Relaxed point defects in In2AlGa3As6 (P1)

Each is one defect in a periodic cell, named by the atoms that it adds and removes. Nearby atoms may have rearranged, and its site needn't be the most stable one. Unless it was free, the lattice is the bulk crystal's, which may come from another functional.

One As vacancy (Al4As23Ga12In8, charge -3), loosely relaxed in r2SCAN+rVV10:
47
Lattice="-7.0717 -0.0001 6.7205 -3.5374 6.1252 -6.72 -10.6015 -6.12 -6.7163" pbc="T T T"
In -13.597 -1.078 -10.039
As -6.412 3.185 -7.68
As -9.944 -2.913 -7.637
As -17.165 1.049 -7.624
As -10.115 1.003 -7.649
As -13.523 -1.058 -7.434
Ga -18.23 -0.968 -6.752
Al -11.209 3.016 -6.761
In -11.195 -5.038 -6.722
Al -14.718 -3.043 -6.69
Ga -11.176 -0.986 -6.7
In -7.641 1.064 -6.673
In -14.773 1.131 -6.2
As -7.592 -3.307 -4.282
As -18.23 -1.061 -4.288
As -11.163 2.933 -4.303
As -4.198 2.871 -4.281
As -14.726 -2.935 -4.225
As -11.263 -0.98 -4.233
As -7.49 5.16 -4.248
As -11.247 -4.966 -4.096
As -7.673 1.073 -4.046
Ga -13.535 2.611 -3.52
Ga -13.598 -4.964 -3.356
Ga -17.036 -3.018 -3.413
In -6.386 -1.137 -3.384
In -14.127 -0.183 -3.412
Ga -16.81 0.737 -3.416
Ga -10.035 0.965 -3.412
Ga -6.456 3.097 -3.367
In -9.973 5.047 -3.364
Ga -9.977 -2.982 -3.346
As -9.96 -2.995 -0.907
As -10.137 1.003 -0.917
As -3.085 1.02 -0.886
As -6.397 3.205 -0.904
As -13.49 -1.102 -0.847
As -6.398 -1.139 -0.735
As -9.981 4.973 -0.726
Al -14.714 -3.061 -0.038
Ga -11.16 -1.048 -0.022
Ga -4.05 -1.045 0.016
In -7.661 1.065 -0.018
Al -11.255 3.004 -0.02
As -10.987 -1.203 2.454
As -7.698 1.109 2.623
Ga -10.053 0.913 3.355

One As vacancy (Al4As23Ga12In8, charge +1), relaxed in r2SCAN+rVV10:
47
Lattice="-7.0717 -0.0001 6.7205 -3.5374 6.1252 -6.72 -10.6015 -6.12 -6.7163" pbc="T T T"
Ga -10.314 0.992 -10.082
In -13.573 -1.051 -10.018
As -9.923 -2.986 -7.651
As -10.127 1.004 -7.651
As -6.416 3.179 -7.617
As -17.085 1.015 -7.494
As -13.468 -1.149 -7.402
In -11.203 -5.086 -6.75
Ga -18.236 -1.003 -6.755
Al -11.244 3.028 -6.787
Al -14.721 -3.134 -6.723
Ga -11.113 -1.068 -6.743
In -7.653 1.015 -6.731
In -14.705 0.89 -6.156
As -14.769 -3.177 -4.256
As -7.734 -3.109 -4.297
As -18.174 -1.077 -4.287
As -11.079 -1.028 -4.266
As -11.21 2.909 -4.323
As -4.208 2.958 -4.285
As -7.5 5.16 -4.238
As -11.241 -5.012 -4.122
As -7.707 1.15 -4.107
In -13.688 -0.808 -3.654
Ga -17.037 -3.052 -3.372
Ga -10.026 0.984 -3.36
Ga -2.989 1.047 -3.389
Ga -6.463 3.122 -3.358
In -9.976 5.088 -3.384
Ga -13.515 -5.068 -3.264
Ga -10.06 -3.079 -3.269
In -6.46 -1.023 -3.304
Ga -13.302 3.462 -3.297
As -13.511 -1.098 -0.937
As -10.119 0.989 -0.919
As -3.068 0.986 -0.937
As -6.392 3.195 -0.906
As -10.033 -3.093 -0.783
As -9.961 4.968 -0.761
As -6.419 -1.135 -0.698
Al -14.716 -3.072 -0.072
Ga -11.182 -1.048 -0.12
Ga -4.078 -1.006 0.015
In -7.656 1.081 -0.01
Al -11.194 3.002 -0.028
As -11.117 -0.972 2.366
As -7.729 1.13 2.609

One As vacancy (Al4As23Ga12In8, charge -1), relaxed in r2SCAN+rVV10:
47
Lattice="-7.0717 -0.0001 6.7205 -3.5374 6.1252 -6.72 -10.6015 -6.12 -6.7163" pbc="T T T"
In -13.608 -1.019 -9.94
As -9.938 -2.936 -7.605
As -10.115 0.982 -7.625
As -17.051 1.031 -7.456
As -13.551 -1 -7.269
Al -11.171 3.045 -6.805
In -11.195 -5.066 -6.743
Al -14.725 -3.084 -6.672
Ga -18.221 -0.993 -6.676
Ga -11.166 -1.009 -6.668
In -7.652 1.059 -6.685
In -14.616 1.313 -6.062
As -11.194 2.943 -4.346
As -4.222 2.988 -4.31
As -7.472 5.129 -4.287
As -7.593 -3.305 -4.236
As -14.801 -3.229 -4.21
As -18.226 -1.099 -4.21
As -11.24 -1.009 -4.204
As -11.227 -4.969 -4.109
As -7.721 1.106 -4.065
Ga -13.606 2.959 -3.832
Ga -17.087 -3.092 -3.359
In -6.444 -1.092 -3.38
In -14.018 -0.796 -3.413
Ga -16.851 0.737 -3.358
Ga -10.076 0.99 -3.405
Ga -3.005 1.049 -3.405
Ga -6.47 3.098 -3.359
In -9.964 5.056 -3.397
Ga -13.508 -5.098 -3.254
Ga -9.975 -3.018 -3.347
As -13.531 3.101 -1.15
As -9.925 -2.925 -0.915
As -3.067 1.028 -0.932
As -10.119 1.055 -0.942
As -6.389 3.215 -0.89
As -13.508 -1.124 -0.791
As -9.949 4.989 -0.76
As -6.388 -1.105 -0.745
Ga -4.031 -1.069 -0.092
Ga -11.152 -0.971 -0.094
Al -11.28 3.038 -0.105
Al -14.717 -3.09 0.015
In -7.654 1.09 -0.016
As -11.081 -0.968 2.373
As -7.738 1.087 2.61

One As vacancy (Al4As23Ga12In8, charge -2, atomic moments summing to 0.6 μB), relaxed in r2SCAN+rVV10:
47
Lattice="-7.0717 -0.0001 6.7205 -3.5374 6.1252 -6.72 -10.6015 -6.12 -6.7163" pbc="T T T"
In -13.584 -1.041 -10.001
As -6.436 3.15 -7.793
As -9.927 -2.925 -7.616
As -10.11 0.996 -7.619
As -17.096 1.037 -7.539
As -13.524 -1.043 -7.365
Al -11.184 3.043 -6.775
In -11.189 -5.049 -6.731
Al -14.716 -3.073 -6.698
Ga -18.216 -0.98 -6.71
Ga -11.165 -1.002 -6.682
In -7.638 1.082 -6.673
In -14.661 1.222 -6.168
As -7.565 -3.306 -4.252
As -11.229 2.939 -4.32
As -4.216 2.946 -4.293
As -7.498 5.14 -4.259
As -14.774 -3.127 -4.233
As -18.198 -1.062 -4.244
As -11.257 -0.99 -4.216
As -11.228 -4.961 -4.1
As -7.716 1.102 -4.053
Ga -13.677 2.745 -3.734
Ga -17.068 -3.059 -3.383
In -6.42 -1.093 -3.381
In -14.085 -0.609 -3.419
Ga -10.077 1 -3.412
Ga -3.008 0.994 -3.391
Ga -6.47 3.102 -3.359
In -9.993 5.04 -3.373
Ga -13.545 -5.054 -3.298
Ga -9.964 -2.999 -3.345
Ga -16.767 0.734 -3.349
As -9.933 -2.932 -0.916
As -10.126 1.046 -0.933
As -3.068 1.017 -0.911
As -6.391 3.208 -0.894
As -13.501 -1.105 -0.808
As -6.386 -1.115 -0.737
As -9.958 4.983 -0.734
Ga -11.154 -0.984 -0.057
Al -11.277 3.029 -0.059
Al -14.702 -3.078 -0.005
Ga -4.033 -1.062 -0.029
In -7.657 1.078 -0.011
As -11.045 -1.059 2.408
As -7.73 1.101 2.624

One As vacancy (Al4As23Ga12In8, charge -4, atomic moments summing to 0.6 μB), relaxed in r2SCAN+rVV10:
47
Lattice="-7.0717 -0.0001 6.7205 -3.5374 6.1252 -6.72 -10.6015 -6.12 -6.7163" pbc="T T T"
In -13.455 -1.026 -10.056
As -9.929 -2.922 -7.66
As -10.093 1.021 -7.682
As -6.42 3.176 -7.734
As -17.142 1.036 -7.603
As -13.497 -1.065 -7.43
In -11.185 -5.044 -6.724
Al -14.697 -3.066 -6.721
Ga -18.211 -0.967 -6.687
Ga -11.136 -0.971 -6.725
In -7.645 1.082 -6.683
Al -11.221 2.983 -6.714
In -14.743 1.108 -6.143
As -7.643 -3.248 -4.288
As -14.747 -3.117 -4.26
As -11.153 -1.003 -4.253
As -4.192 2.969 -4.264
As -7.552 5.129 -4.251
As -18.034 -0.876 -4.229
As -11.423 2.894 -4.25
As -11.23 -4.97 -4.091
As -7.73 1.145 -4.046
Ga -14.03 2.479 -3.61
In -13.857 -0.622 -3.486
Ga -16.388 1.047 -3.477
Ga -17.052 -2.981 -3.43
In -6.456 -1.071 -3.401
Ga -10.097 1.04 -3.402
Ga -3.028 0.984 -3.388
Ga -6.465 3.122 -3.357
In -10.067 4.985 -3.372
Ga -13.581 -5.066 -3.333
Ga -9.95 -2.992 -3.336
As -9.967 -2.999 -0.9
As -10.147 1.016 -0.905
As -3.078 0.997 -0.898
As -6.393 3.204 -0.888
As -13.486 -1.117 -0.807
As -6.422 -1.157 -0.728
As -9.96 4.965 -0.712
Al -14.716 -3.071 -0.027
Ga -4.058 -1.08 0
Ga -11.16 -1.042 0.005
In -7.665 1.058 -0.001
Al -11.283 3.019 -0.01
As -11.051 -1.096 2.471
As -7.727 1.131 2.642

One Ga vacancy (Al4As24Ga11In8, charge -3), loosely relaxed in r2SCAN+rVV10:
47
Lattice="-7.0717 -0.0001 6.7205 -3.5374 6.1252 -6.72 -10.6015 -6.12 -6.7163" pbc="T T T"
In -13.538 -1.041 -10.057
As -9.949 -2.951 -7.644
As -17.191 1.016 -7.596
As -10.107 1.007 -7.642
As -13.496 -1.118 -7.421
In -11.221 -5.081 -6.752
Al -14.738 -3.105 -6.722
Ga -18.245 -1.018 -6.725
Ga -11.13 -1.004 -6.715
In -7.59 1.164 -6.744
Al -11.188 2.993 -6.653
In -14.723 1.1 -6.558
As -7.719 -3.189 -4.27
As -14.782 -3.147 -4.257
As -18.134 -1 -4.258
As -11.069 -1.006 -4.252
As -4.203 2.966 -4.275
As -11.462 2.836 -4.22
As -7.577 5.12 -4.236
As -11.253 -4.975 -4.102
As -7.665 1.102 -4.091
As -14.635 1.443 -3.958
Ga -17.078 -3.049 -3.394
In -6.332 -1.076 -3.384
In -13.595 -0.905 -3.393
Ga -16.991 1.033 -3.413
Ga -3.079 0.95 -3.414
Ga -10.023 1.082 -3.421
Ga -6.471 3.108 -3.363
In -10.104 4.922 -3.414
Ga -13.587 -5.095 -3.343
Ga -9.984 -3.009 -3.337
As -13.486 3.217 -1.161
As -9.934 -2.929 -0.894
As -10.15 1.023 -0.921
As -3.104 0.991 -0.911
As -6.416 3.173 -0.891
As -6.413 -1.159 -0.721
As -13.493 -1.126 -0.746
As -9.981 4.954 -0.745
Al -14.745 -3.079 -0.009
Ga -4.039 -1.116 0.002
In -7.689 1.03 0.014
Al -11.332 3.017 -0.039
Ga -11.163 -0.989 0.081
As -10.934 -1.21 2.515
As -7.756 1.095 2.651

One Ga vacancy (Al4As24Ga11In8, charge -2, atomic moments summing to 0.6 μB), relaxed in r2SCAN+rVV10:
47
Lattice="-7.0717 -0.0001 6.7205 -3.5374 6.1252 -6.72 -10.6015 -6.12 -6.7163" pbc="T T T"
In -13.539 -1.058 -10.059
As -9.939 -2.941 -7.629
As -17.187 1.017 -7.597
As -10.093 1.013 -7.645
As -13.492 -1.121 -7.425
In -7.58 1.189 -6.753
In -11.215 -5.081 -6.745
Al -14.732 -3.109 -6.726
Ga -18.241 -1.016 -6.728
Ga -11.133 -0.993 -6.723
Al -11.193 3.012 -6.71
In -14.734 1.071 -6.545
As -14.784 -3.165 -4.26
As -7.715 -3.206 -4.26
As -18.14 -1.009 -4.263
As -11.089 -1.021 -4.257
As -11.391 2.91 -4.268
As -4.211 2.944 -4.265
As -7.554 5.113 -4.239
As -11.248 -4.985 -4.097
As -7.724 1.11 -4.103
As -14.636 1.417 -3.959
Ga -17.066 -3.033 -3.378
In -6.388 -1.089 -3.363
In -13.615 -0.929 -3.395
Ga -16.987 1.003 -3.409
Ga -10.09 1.037 -3.374
Ga -3.035 0.967 -3.388
Ga -6.482 3.088 -3.361
In -10.064 4.979 -3.38
Ga -13.581 -5.098 -3.34
Ga -9.989 -3.02 -3.337
As -13.476 3.219 -1.172
As -9.95 -2.946 -0.892
As -10.161 1.031 -0.908
As -3.098 0.977 -0.904
As -6.411 3.175 -0.898
As -6.395 -1.152 -0.722
As -13.499 -1.113 -0.742
As -9.983 4.945 -0.727
Al -14.733 -3.08 -0.003
Ga -4.014 -1.131 0.007
Ga -11.161 -0.993 0.041
In -7.682 1.039 0.003
Al -11.349 3.023 -0.021
As -10.978 -1.136 2.477
As -7.736 1.111 2.644

One Al vacancy (Al3As24Ga12In8, charge -3), loosely relaxed in r2SCAN+rVV10:
47
Lattice="-7.0717 -0.0001 6.7205 -3.5374 6.1252 -6.72 -10.6015 -6.12 -6.7163" pbc="T T T"
In -13.52 -1.01 -10.113
Ga -10.098 1.134 -10.083
As -9.714 -2.832 -7.555
As -10.141 1.017 -7.602
As -6.427 3.147 -7.625
As -13.527 -1.123 -7.47
In -11.095 -4.908 -6.766
Ga -11.165 -1.068 -6.765
Ga -18.134 -0.923 -6.778
In -7.615 0.909 -6.768
In -14.841 1.069 -6.751
Al -14.744 -3.105 -6.725
Al -11.215 3.025 -6.713
As -7.725 -3.179 -4.512
As -14.813 -3.203 -4.272
As -18.115 -0.972 -4.286
As -11.1 -1.022 -4.261
As -4.185 2.952 -4.293
As -7.518 5.123 -4.258
As -11.268 2.967 -4.249
As -11.24 -4.943 -4.115
As -14.793 1.098 -4.085
As -7.714 1.115 -4.104
Ga -9.877 -3.002 -3.373
In -6.526 -1.154 -3.373
Ga -10.058 1.013 -3.382
Ga -2.988 1.013 -3.367
Ga -13.563 3.09 -3.38
Ga -6.462 3.083 -3.382
Ga -13.552 -5.097 -3.264
Ga -17.074 -2.955 -3.255
In -9.996 5.095 -3.336
In -13.542 -1.091 -3.203
As -9.944 -2.933 -0.892
As -10.156 0.995 -0.906
As -3.028 1.01 -0.901
As -6.41 3.173 -0.922
As -13.78 -4.907 -0.843
As -6.417 -1.136 -0.718
As -9.933 5.019 -0.709
As -13.657 -1.454 -0.59
Ga -11.295 -1.036 -0.059
Ga -4.067 -1.023 -0.003
In -7.678 1.065 0.009
Al -11.207 3.042 -0.044
As -11.093 -1.008 2.445
As -7.715 1.174 2.643

One Al vacancy (Al3As24Ga12In8, charge -2, atomic moments summing to 0.6 μB), relaxed in r2SCAN+rVV10:
47
Lattice="-7.0717 -0.0001 6.7205 -3.5374 6.1252 -6.72 -10.6015 -6.12 -6.7163" pbc="T T T"
In -13.515 -1.017 -10.102
Ga -10.114 1.146 -10.078
As -9.789 -2.899 -7.605
As -10.113 1.028 -7.603
As -6.426 3.159 -7.626
As -13.481 -1.125 -7.457
Ga -18.174 -0.94 -6.757
In -7.59 0.922 -6.763
In -11.138 -4.96 -6.739
Al -14.736 -3.092 -6.715
Ga -11.105 -1.016 -6.716
In -14.799 1.097 -6.721
Al -11.219 3.03 -6.714
As -7.739 -3.188 -4.526
As -14.793 -3.166 -4.261
As -18.108 -0.963 -4.275
As -11.274 2.952 -4.256
As -4.191 2.954 -4.281
As -7.526 5.12 -4.271
As -11.081 -1.026 -4.248
As -11.229 -4.938 -4.094
As -14.806 1.112 -4.079
As -7.711 1.108 -4.105
Ga -9.863 -3.006 -3.355
In -6.54 -1.173 -3.379
Ga -10.05 1.014 -3.373
Ga -2.995 1.008 -3.374
Ga -13.563 3.098 -3.373
Ga -6.471 3.084 -3.381
Ga -13.564 -5.097 -3.317
Ga -17.072 -2.985 -3.312
In -10.002 5.081 -3.344
In -13.528 -1.056 -3.186
As -13.746 -4.976 -0.889
As -9.957 -2.916 -0.886
As -10.148 1.008 -0.905
As -3.052 1.018 -0.907
As -6.401 3.192 -0.919
As -6.425 -1.138 -0.726
As -9.949 5.01 -0.709
As -13.65 -1.436 -0.596
Ga -11.296 -1.008 -0.052
Ga -4.084 -1.023 -0.014
In -7.67 1.07 -0.005
Al -11.216 3.035 -0.032
As -11.107 -1.012 2.443
As -7.721 1.154 2.631

One In vacancy (Al4As24Ga12In7, charge -3), relaxed in r2SCAN+rVV10:
47
Lattice="-7.0717 -0.0001 6.7205 -3.5374 6.1252 -6.72 -10.6015 -6.12 -6.7163" pbc="T T T"
In -13.55 -1.071 -10.101
Ga -10.092 1.148 -10.122
As -9.92 -2.938 -7.617
As -17.211 1.025 -7.605
As -10.117 1.04 -7.632
As -6.421 3.17 -7.626
As -13.491 -1.146 -7.455
Al -14.756 -3.125 -6.762
Al -11.137 3.128 -6.757
In -11.218 -5.057 -6.717
Ga -18.21 -1.033 -6.72
Ga -11.135 -0.989 -6.725
In -14.71 1.096 -6.714
In -7.663 1.057 -6.576
As -14.79 -3.166 -4.283
As -18.122 -0.978 -4.252
As -11.051 -0.993 -4.259
As -4.225 2.905 -4.256
As -11.283 2.954 -4.281
As -7.529 5.111 -4.265
As -7.569 -2.919 -4.184
As -11.233 -4.954 -4.078
As -14.784 1.152 -4.078
As -7.62 0.892 -3.962
Ga -13.581 -5.097 -3.356
Ga -17.066 -3.022 -3.366
Ga -9.86 -2.997 -3.414
Ga -9.963 1.075 -3.405
Ga -6.563 3.002 -3.412
Ga -13.569 3.206 -3.398
In -10.009 5.074 -3.373
In -13.52 -1.038 -3.323
As -6.395 -1.155 -1.056
As -9.905 -2.922 -0.928
As -10.13 0.998 -0.916
As -3.083 0.967 -0.922
As -6.433 3.149 -0.921
As -13.472 -1.147 -0.702
As -9.963 4.973 -0.721
In -7.615 0.915 -0.05
Ga -4.204 -1.058 -0.025
Al -11.226 2.992 -0.003
Al -14.736 -3.093 0.106
Ga -11.111 -1.026 0.103
As -11.339 -1.038 2.538
As -7.734 1.14 2.61
Ga -10.098 0.898 3.301

One In vacancy (Al4As24Ga12In7, charge -2, atomic moments summing to 0.6 μB), relaxed in r2SCAN+rVV10:
47
Lattice="-7.0717 -0.0001 6.7205 -3.5374 6.1252 -6.72 -10.6015 -6.12 -6.7163" pbc="T T T"
In -13.538 -1.056 -10.092
Ga -10.113 1.147 -10.114
As -9.922 -2.938 -7.616
As -17.215 1.022 -7.602
As -10.136 1.043 -7.627
As -6.424 3.174 -7.609
As -13.491 -1.145 -7.449
Al -14.756 -3.121 -6.756
Al -11.128 3.15 -6.762
In -11.214 -5.049 -6.705
Ga -18.208 -1.031 -6.713
Ga -11.139 -0.994 -6.73
In -14.719 1.087 -6.718
In -7.669 1.049 -6.633
As -14.801 -3.184 -4.281
As -11.061 -1.02 -4.265
As -4.213 2.925 -4.26
As -11.27 2.96 -4.283
As -7.54 5.115 -4.274
As -7.56 -2.901 -4.171
As -18.12 -0.979 -4.25
As -11.235 -4.956 -4.071
As -14.805 1.122 -4.082
As -7.651 0.982 -4.016
Ga -17.073 -3.021 -3.361
Ga -9.858 -3.011 -3.403
Ga -10.015 1.016 -3.37
Ga -6.526 3.045 -3.392
Ga -13.575 3.112 -3.351
Ga -13.581 -5.101 -3.349
In -13.532 -1.063 -3.333
In -10.005 5.076 -3.348
As -6.395 -1.149 -1.105
As -9.905 -2.931 -0.918
As -10.124 1.002 -0.902
As -3.08 0.972 -0.911
As -6.433 3.15 -0.914
As -13.492 -1.161 -0.711
As -9.959 4.983 -0.71
In -7.598 0.912 -0.053
Ga -11.134 -1.023 0.046
Ga -4.218 -1.042 -0.031
Al -11.218 3.01 -0.005
Al -14.748 -3.109 0.121
As -11.202 -1.041 2.492
As -7.727 1.129 2.602
Ga -10.081 0.949 3.329

One interstitial As atom (Al4As25Ga12In8, charge +1), loosely relaxed in r2SCAN+rVV10:
49
Lattice="-7.0717 -0.0001 6.7205 -3.5374 6.1252 -6.72 -10.6015 -6.12 -6.7163" pbc="T T T"
In -13.454 -1.017 -10.069
Ga -10.018 1.038 -10.047
As -9.819 -2.867 -7.614
As -17.176 0.978 -7.641
As -10.117 0.986 -7.597
As -6.432 3.195 -7.648
As -13.42 -1.141 -7.45
In -10.801 -5.072 -6.687
Al -14.674 -3.05 -6.686
Ga -18.081 -1.082 -6.714
Ga -11.101 -1.025 -6.674
In -14.735 1.019 -6.705
In -7.657 1.058 -6.681
Al -11.304 2.905 -6.691
As -4.237 3.107 -4.37
As -14.768 -3.196 -4.257
As -7.706 -3.2 -4.255
As -18.072 -0.989 -4.266
As -7.464 5.123 -4.306
As -11.054 -1.02 -4.229
As -11.264 2.907 -4.241
As -11.221 -4.994 -4.124
As -14.775 1.134 -4.086
As -7.701 1.125 -4.059
Ga -13.547 -5.097 -3.371
Ga -9.968 -3.036 -3.382
Ga -13.519 3.105 -3.36
In -9.896 4.993 -3.417
Ga -17.017 -2.972 -3.32
In -13.532 -1.05 -3.347
In -6.488 -1.074 -3.295
Ga -10.028 1.006 -3.325
Ga -6.459 3.087 -3.338
As -3.927 1.048 -1.267
As -9.977 -3.011 -0.937
As -10.175 0.968 -0.872
As -6.362 3.081 -0.861
As -9.744 4.849 -0.787
As -6.551 -1.271 -0.665
As -13.503 -1.133 -0.736
Ga -11.187 -1.099 -0.078
Al -11.213 3.046 -0.091
Al -14.659 -3.118 0.015
Ga -4.214 -1.073 -0.021
In -7.717 0.977 0.027
As -11.146 -1.114 2.354
As -7.739 1.14 2.819
Ga -10.327 1.046 3.018
As -8.793 -0.012 4.959

One interstitial As atom (Al4As25Ga12In8, charge +3), loosely relaxed in r2SCAN+rVV10:
49
Lattice="-7.0717 -0.0001 6.7205 -3.5374 6.1252 -6.72 -10.6015 -6.12 -6.7163" pbc="T T T"
Ga -10.046 0.996 -10.067
In -13.515 -1.042 -10.024
As -9.965 -2.982 -7.625
As -10.12 0.945 -7.632
As -17.202 1.039 -7.598
As -6.432 3.19 -7.577
As -13.474 -1.129 -7.417
Al -11.206 2.909 -6.784
In -11.234 -5.063 -6.661
Al -14.716 -3.073 -6.705
Ga -18.222 -0.953 -6.693
Ga -11.155 -1.05 -6.735
In -14.745 1.037 -6.703
In -7.681 1.06 -6.711
As -14.759 -3.186 -4.263
As -7.747 -3.226 -4.258
As -18.141 -1.039 -4.254
As -11.074 -1.015 -4.271
As -11.257 2.949 -4.255
As -4.186 2.988 -4.268
As -7.489 5.152 -4.269
As -14.811 1.104 -4.094
As -7.662 1.176 -4.08
As -11.245 -4.995 -4.044
Ga -6.424 3.159 -3.372
Ga -13.559 -5.076 -3.314
Ga -10 -3.018 -3.342
Ga -16.948 -2.93 -3.327
In -6.626 -1.09 -3.285
In -13.533 -1.045 -3.34
Ga -9.918 0.858 -3.278
Ga -3.039 1.111 -3.286
Ga -13.579 3.001 -3.275
In -9.851 5.075 -3.214
As -9.966 -2.951 -0.879
As -10.152 0.999 -0.852
As -3.089 1.019 -0.866
As -6.336 3.339 -0.941
As -13.568 -1.144 -0.724
As -6.456 -1.122 -0.636
As -9.969 4.993 -0.643
In -7.606 1.284 -0.116
Al -14.773 -3.117 0.001
Ga -11.278 -1.05 -0.028
Ga -4.085 -1 0.02
Al -11.232 3.03 0.01
As -8.673 -1.042 1.435
As -11.048 -1.004 2.48
As -7.759 1.103 2.614

One interstitial As atom (Al4As25Ga12In8, charge -1), loosely relaxed in r2SCAN+rVV10:
49
Lattice="-7.0717 -0.0001 6.7205 -3.5374 6.1252 -6.72 -10.6015 -6.12 -6.7163" pbc="T T T"
In -13.447 -0.964 -10.078
As -9.91 -2.901 -7.694
As -17.202 1.022 -7.647
As -10.13 1.066 -7.637
As -6.396 3.224 -7.636
As -13.457 -1.091 -7.448
Ga -11.115 -1.001 -6.777
In -7.644 1.083 -6.76
In -11.142 -4.984 -6.655
Al -14.702 -3.067 -6.732
Ga -18.184 -0.985 -6.703
In -14.747 1.096 -6.675
Al -11.217 3.065 -6.744
As -8.543 -4.176 -4.573
As -14.709 -3.167 -4.275
As -18.032 -1.05 -4.253
As -10.937 -0.978 -4.31
As -11.267 2.958 -4.279
As -4.127 3 -4.262
As -7.573 5.064 -4.276
As -14.574 0.972 -4.051
As -7.709 1.213 -4.117
As -11.389 -5.016 -4.037
Ga -13.681 -5.16 -3.364
Ga -16.963 -3.027 -3.412
Ga -10.03 1.078 -3.353
Ga -13.532 3.102 -3.378
Ga -6.398 3.13 -3.362
Ga -10.122 -2.995 -3.292
In -13.312 -1.136 -3.323
In -6.383 -0.851 -3.26
Ga -16.926 0.969 -3.329
In -10.012 5.051 -3.32
As -9.965 -2.88 -0.86
As -10.141 1.044 -0.896
As -3.02 1.048 -0.895
As -6.377 3.203 -0.908
As -13.498 -1.142 -0.71
As -6.416 -1.083 -0.678
As -9.932 5.031 -0.691
Ga -4.061 -0.979 -0.013
In -7.667 1.115 0.024
Al -11.199 3.067 -0.002
Al -14.769 -3.138 0.051
Ga -11.181 -0.964 0.069
As -13.372 -3.028 2.157
As -10.954 -0.902 2.517
As -7.633 1.148 2.639
Ga -9.94 1.115 3.382

One interstitial As atom (Al4As25Ga12In8, charge -3), relaxed in r2SCAN+rVV10:
49
Lattice="-7.0717 -0.0001 6.7205 -3.5374 6.1252 -6.72 -10.6015 -6.12 -6.7163" pbc="T T T"
In -13.52 -1.13 -10.176
Ga -10.042 1.013 -10.059
As -9.889 -2.897 -7.605
As -17.258 1.002 -7.587
As -10.154 1.014 -7.598
As -6.486 2.97 -7.632
As -13.498 -1.079 -7.524
Ga -11.165 -1.012 -6.753
In -14.79 1.047 -6.753
Al -14.511 -3.118 -6.69
Ga -18.243 -1.057 -6.724
In -7.703 0.921 -6.653
Al -11.289 2.971 -6.687
In -11.974 -4.09 -6.415
As -4.129 2.849 -4.379
As -14.757 -3.234 -4.264
As -18.093 -1.029 -4.264
As -11.044 -1.049 -4.266
As -7.398 5.113 -4.312
As -7.664 -3.137 -4.199
As -11.256 2.883 -4.239
As -11.164 -5.013 -4.089
As -14.787 1.056 -4.113
As -7.675 1.103 -4.028
Ga -13.529 3.017 -3.351
Ga -6.351 3.095 -3.376
In -9.895 5.036 -3.449
Ga -13.479 -5.113 -3.315
Ga -9.955 -3.063 -3.328
Ga -16.991 -3.011 -3.317
In -13.515 -1.112 -3.349
Ga -10.022 0.971 -3.332
In -6.353 -1.018 -3.142
As -4.313 1.079 -1.357
As -1.544 -0.158 -1.035
As -9.98 -2.968 -0.878
As -10.117 0.945 -0.888
As -6.358 3.191 -0.906
As -9.914 4.861 -0.837
As -13.466 -1.211 -0.709
As -6.399 -1.274 -0.541
In -7.607 1.028 -0.053
Al -11.244 2.984 -0.108
Ga -11.141 -1.056 0.029
Ga -3.711 -0.958 -0.044
Al -14.75 -3.118 0.06
As -11.014 -1.078 2.465
As -7.618 1.148 2.579
Ga -9.881 0.902 3.463

One interstitial As atom (Al4As25Ga12In8, charge +2, atomic moments summing to 0.5 μB), loosely relaxed in r2SCAN+rVV10:
49
Lattice="-7.0717 -0.0001 6.7205 -3.5374 6.1252 -6.72 -10.6015 -6.12 -6.7163" pbc="T T T"
In -13.45 -1.03 -10.049
Ga -10.008 1.032 -10.038
As -6.428 3.189 -7.661
As -9.832 -2.877 -7.618
As -17.158 1.003 -7.642
As -10.112 0.988 -7.597
As -13.42 -1.149 -7.442
Al -14.738 -3.006 -6.68
Ga -18.101 -1.011 -6.688
Ga -11.1 -1.017 -6.671
In -14.715 1.03 -6.702
In -7.657 1.054 -6.677
Al -11.292 2.913 -6.698
In -10.818 -5.041 -6.639
As -4.241 3.109 -4.361
As -14.773 -3.203 -4.261
As -7.7 -3.215 -4.255
As -18.074 -0.989 -4.253
As -7.452 5.116 -4.296
As -11.049 -1.024 -4.232
As -11.263 2.897 -4.249
As -11.214 -4.996 -4.092
As -14.772 1.125 -4.092
As -7.699 1.118 -4.056
In -9.894 4.984 -3.466
Ga -13.552 -5.103 -3.365
Ga -9.956 -3.03 -3.378
In -13.526 -1.056 -3.357
Ga -13.522 3.091 -3.377
Ga -17.02 -2.985 -3.322
In -6.487 -1.084 -3.304
Ga -10.027 1.002 -3.328
Ga -6.468 3.077 -3.335
As -3.845 1.019 -1.244
As -9.966 -2.999 -0.939
As -10.175 0.971 -0.874
As -6.42 3.129 -0.855
As -9.781 4.87 -0.811
As -6.532 -1.253 -0.668
As -13.506 -1.127 -0.749
Ga -11.193 -1.098 -0.085
Al -11.222 3.033 -0.081
Al -14.657 -3.102 0.02
Ga -4.205 -1.105 0.003
In -7.72 0.982 0.015
As -11.143 -1.117 2.346
As -7.745 1.128 2.814
Ga -10.318 1.047 2.98
As -8.793 -0.08 4.935
